Relaxed surfaces of CaO3 (Aea2)

Miller indices refer to the conventional cell with roughly a = 5.6 Å, b = 6.0 Å, c = 5.6 Å. A slab's termination, or an adsorbate's site, needn't be the most stable one. Unless it was free, the lattice is the bulk crystal's, which may come from another functional.

A (100) slab (6 Ca and 18 O atoms), relaxed in r2SCAN:
24
Lattice="4.1353 0 0 -0.3343 4.1217 0 0 0 30.6537" pbc="T T F"
O 1.72 3.278 7.589
O 1.776 1.99 8.218
Ca -0.316 4.098 8.328
O 3.028 1.947 8.976
O 0.779 4.006 10.365
Ca 1.911 2.05 11.071
O 3.674 3.989 11.112
O 3.944 1.113 11.84
O 1.713 3.149 13.161
O 1.783 1.915 13.913
Ca -0.329 4.108 13.912
O 3.021 1.946 14.66
O 0.786 4.007 15.994
Ca 1.906 2.047 16.741
O 3.683 3.976 16.741
O 3.948 1.089 17.493
O 1.709 3.174 18.814
O 1.774 1.928 19.542
Ca -0.324 4.11 19.583
O 3.014 1.945 20.288
O 0.794 4.008 21.677
Ca 1.919 2.037 22.326
O 3.677 4.051 22.436
O 3.955 1.218 23.064

A (010) slab (8 Ca and 24 O atoms), relaxed in r2SCAN:
32
Lattice="5.6068 0 0 0 5.6564 0 0 0 25.9217" pbc="T T F"
O 0.768 3.583 7.585
O 3.572 4.901 7.585
O 2.682 0.11 8.298
O 5.485 2.718 8.298
Ca 2.818 2.873 8.457
Ca 0.014 5.611 8.457
O 3.497 0.798 9.309
O 0.694 2.031 9.309
O 3.455 3.603 10.569
O 0.652 4.881 10.569
Ca 2.775 0.028 11.431
Ca 5.578 2.8 11.431
O 2.597 2.842 11.455
O 5.4 5.642 11.455
O 0.656 0.732 12.34
O 3.46 2.096 12.34
O 0.656 3.56 13.582
O 3.46 4.925 13.582
O 2.597 0.014 14.467
O 5.4 2.814 14.467
Ca 2.775 2.856 14.49
Ca 5.578 5.629 14.49
O 3.455 0.775 15.353
O 0.652 2.053 15.353
O 3.497 3.626 16.612
O 0.694 4.859 16.612
Ca 2.818 0.045 17.465
Ca 0.014 2.783 17.465
O 2.682 2.939 17.624
O 5.485 5.546 17.624
O 0.768 0.755 18.337
O 3.572 2.073 18.337

A (111) slab (8 Ca and 24 O atoms), relaxed in r2SCAN with the first 11 atoms held:
32
Lattice="4.1353 0 0 0.3343 6.9988 0 0 0 28.3447" pbc="T T F"
O 1.379 0.879 12.281
Ca 1.571 3.213 12.613
Ca 3.806 6.712 12.613
O 2.688 4.956 13.757
O 3.35 2.077 14.172
O 1.449 5.576 14.172
O 0.454 2.663 14.636
O 3.279 0.745 14.733
O 1.379 5.451 15.612
Ca 1.237 0.786 15.945
Ca 3.472 4.285 15.945
O 3.937 6.633 7.548
O 0.49 0.334 8.075
O 3.888 5.385 8.078
O 1.715 3.202 9.087
Ca 3.774 2.287 9.277
Ca 1.838 5.374 9.293
O 2.639 0.327 10.423
O 1.439 0.953 10.841
O 3.668 4.482 10.936
O 0.76 5.097 11.378
O 3.633 3.161 11.503
O 2.264 2.564 17.252
O 3.265 6.619 17.447
O 4.139 0.301 17.808
O 1.121 3.274 17.775
O 3.298 5.309 18.067
O 1.177 3.215 19.24
Ca 1.266 5.6 19.2
Ca 3.3 1.848 19.341
O 1.897 0.311 20.314
O 0.51 0.381 20.537

A (111) slab (8 Ca and 24 O atoms), relaxed in r2SCAN with the first 11 atoms held:
32
Lattice="4.1353 0 0 0.3343 6.9988 0 0 0 28.3447" pbc="T T F"
O 1.379 0.879 12.281
Ca 1.571 3.213 12.613
Ca 3.806 6.712 12.613
O 2.688 4.956 13.757
O 3.35 2.077 14.172
O 1.449 5.576 14.172
O 0.454 2.663 14.636
O 3.279 0.745 14.733
O 1.379 5.451 15.612
Ca 1.237 0.786 15.945
Ca 3.472 4.285 15.945
O 3.919 6.637 7.55
O 0.48 0.327 8.079
O 3.87 5.38 8.063
O 1.717 3.186 9.093
Ca 3.776 2.277 9.278
Ca 1.826 5.36 9.283
O 2.626 0.316 10.421
O 1.434 0.946 10.842
O 3.668 4.472 10.926
O 0.755 5.095 11.374
O 3.632 3.154 11.503
O 2.26 2.568 17.255
O 3.273 6.57 17.357
O 4.1 0.297 17.787
O 1.114 3.263 17.79
O 3.269 5.305 18.062
Ca 1.236 5.64 19.164
Ca 3.395 1.883 19.317
O 1.229 3.292 19.252
O 1.762 0.515 20.028
O 0.508 0.352 20.643

A (211) slab (20 Ca and 60 O atoms), relaxed in r2SCAN with the first 28 atoms held:
80
Lattice="8.2706 0 0 0.6686 9.9975 0 0 0 26.6801" pbc="T T F"
O 3.684 1.506 12.174
O 7.82 1.506 12.174
Ca 4.14 6.396 12.249
Ca 8.275 6.396 12.249
O 3.613 0.064 12.259
O 7.749 0.064 12.259
O 2.047 7.606 12.323
O 6.183 7.606 12.323
O 3.023 4.359 12.741
O 7.158 4.359 12.741
O 0.788 1.904 12.806
O 4.923 1.904 12.806
O 1.784 4.806 13.34
O 5.919 4.806 13.34
Ca 2.24 9.696 13.415
Ca 6.375 9.696 13.415
O 4.019 8.105 14.506
O 8.154 8.105 14.506
Ca 3.806 2.998 14.581
Ca 7.941 2.998 14.581
O 3.948 6.663 14.591
O 8.083 6.663 14.591
O 1.713 4.208 14.655
O 5.848 4.208 14.655
O 2.688 0.961 15.073
O 6.824 0.961 15.073
O 1.122 8.503 15.138
O 5.258 8.503 15.138
O 8.413 6.747 7.537
O 8.525 8.104 7.487
Ca 4.185 3.394 7.724
Ca 8.335 3.394 7.724
O 6.272 4.234 7.662
O 2.147 4.29 7.656
O 4.343 7.034 7.87
O 7.295 1.248 8.184
O 3.172 1.255 8.177
O 1.366 8.498 8.171
O 5.065 8.108 8.251
Ca 6.381 6.204 8.616
Ca 2.255 6.267 8.638
O 1.923 1.587 8.661
O 6.045 1.582 8.667
O 5.869 0.938 9.947
O 4.072 4.879 9.904
O 8.209 4.874 9.894
Ca 4.472 9.706 9.864
Ca 8.63 9.743 9.9
O 1.756 0.971 9.954
O 4.009 3.445 10.042
O 8.151 3.44 10.046
O 3.279 7.719 10.381
O 7.443 7.71 10.371
O 1.157 5.317 10.522
O 5.292 5.309 10.538
O 2.107 8.21 11.019
O 6.255 8.202 11.005
Ca 1.952 3.088 11.083
Ca 6.083 3.075 11.072
O 1.453 1.452 15.677
O 5.635 1.365 15.768
Ca 1.919 6.327 15.921
Ca 5.992 6.25 15.912
O 3.599 3.602 16.752
Ca 8.287 9.446 16.835
O 1.25 0.742 16.917
O 7.856 4.51 16.893
O 3.862 5.001 17.015
O 5.704 0.743 17.067
O 7.651 3.108 17.105
Ca 4.171 9.875 17.256
O 0.81 4.884 17.44
O 2.88 7.888 17.394
O 5.526 7.926 17.506
O 6.845 7.735 17.552
O 5.082 5.057 17.702
O 1.58 7.871 17.739
Ca 1.784 2.752 17.907
Ca 5.278 2.747 18.1
O 3.494 1.643 18.612

A (211) slab (20 Ca and 60 O atoms), relaxed in r2SCAN with the first 28 atoms held:
80
Lattice="8.2706 0 0 0.6686 9.9975 0 0 0 26.6801" pbc="T T F"
O 3.684 1.506 12.174
O 7.82 1.506 12.174
Ca 4.14 6.396 12.249
Ca 8.275 6.396 12.249
O 3.613 0.064 12.259
O 7.749 0.064 12.259
O 2.047 7.606 12.323
O 6.183 7.606 12.323
O 3.023 4.359 12.741
O 7.158 4.359 12.741
O 0.788 1.904 12.806
O 4.923 1.904 12.806
O 1.784 4.806 13.34
O 5.919 4.806 13.34
Ca 2.24 9.696 13.415
Ca 6.375 9.696 13.415
O 4.019 8.105 14.506
O 8.154 8.105 14.506
Ca 3.806 2.998 14.581
Ca 7.941 2.998 14.581
O 3.948 6.663 14.591
O 8.083 6.663 14.591
O 1.713 4.208 14.655
O 5.848 4.208 14.655
O 2.688 0.961 15.073
O 6.824 0.961 15.073
O 1.122 8.503 15.138
O 5.258 8.503 15.138
O 8.407 6.746 7.523
O 8.514 8.105 7.488
Ca 4.183 3.393 7.725
Ca 8.333 3.4 7.724
O 6.268 4.236 7.668
O 2.146 4.286 7.661
O 4.348 7.033 7.854
O 3.182 1.254 8.179
O 7.307 1.257 8.189
O 5.062 8.112 8.234
O 1.356 8.497 8.175
Ca 6.383 6.211 8.624
Ca 2.252 6.268 8.63
O 1.927 1.576 8.651
O 6.049 1.578 8.658
O 5.867 0.939 9.938
O 1.758 0.972 9.948
O 4.072 4.879 9.905
O 8.209 4.878 9.894
Ca 4.472 9.7 9.866
Ca 8.629 9.742 9.904
O 4.009 3.443 10.043
O 8.151 3.443 10.044
O 3.276 7.714 10.377
O 7.442 7.711 10.369
O 1.158 5.322 10.52
O 5.292 5.307 10.539
O 2.106 8.209 11.018
O 6.254 8.204 11.006
Ca 1.952 3.091 11.081
Ca 6.083 3.074 11.071
O 1.455 1.443 15.682
O 5.636 1.365 15.766
Ca 1.913 6.321 15.915
Ca 5.993 6.266 15.912
O 3.59 3.58 16.76
Ca 8.288 9.451 16.831
O 1.26 0.721 16.917
O 7.857 4.506 16.924
O 3.845 4.978 17.021
O 5.702 0.741 17.064
O 7.649 3.101 17.112
Ca 4.187 9.843 17.249
O 0.832 4.856 17.43
O 2.86 7.873 17.415
O 6.911 7.707 17.55
O 5.592 7.923 17.56
O 5.081 5.044 17.679
O 1.557 7.859 17.74
Ca 1.78 2.722 17.918
Ca 5.281 2.737 18.102
O 3.5 1.617 18.615
